Relaxed crystal structures

MgZnO2 (Pmc21), relaxed in r2SCAN+rVV10:
{"group": "Pmc2_1", "cell": {"a": 3.258, "b": 5.603, "c": 5.135}, "sites": [["Mg", "2a", 0, 0.1706, 0], ["Zn", "2b", 0.5, 0.3329, 0.5002], ["O", "2a", 0, 0.1638, 0.6159], ["O", "2b", 0.5, 0.3325, 0.1141]]}

NdZnSbO (P4/nmm), relaxed in r2SCAN+rVV10:
{"group": "P4/nmm", "origin": 2, "cell": {"a": 4.155, "c": 9.484}, "sites": [["Nd", "2c", 0.25, 0.25, 0.3817], ["Zn", "2a", 0.75, 0.25, 0], ["Sb", "2c", 0.25, 0.25, 0.8178], ["O", "2b", 0.75, 0.25, 0.5]]}

Zn2InSbO6 (R3), relaxed in r2SCAN+rVV10:
{"group": "R3", "cell": {"a": 5.27, "c": 14.012}, "sites": [["Zn", "3a", 0, 0, 0], ["Zn", "3a", 0, 0, 0.4952], ["In", "3a", 0, 0, 0.2182], ["Sb", "3a", 0, 0, 0.7114], ["O", "9b", 0.0028, 0.7093, 0.6194], ["O", "9b", 0.0273, 0.3396, 0.7808]]}
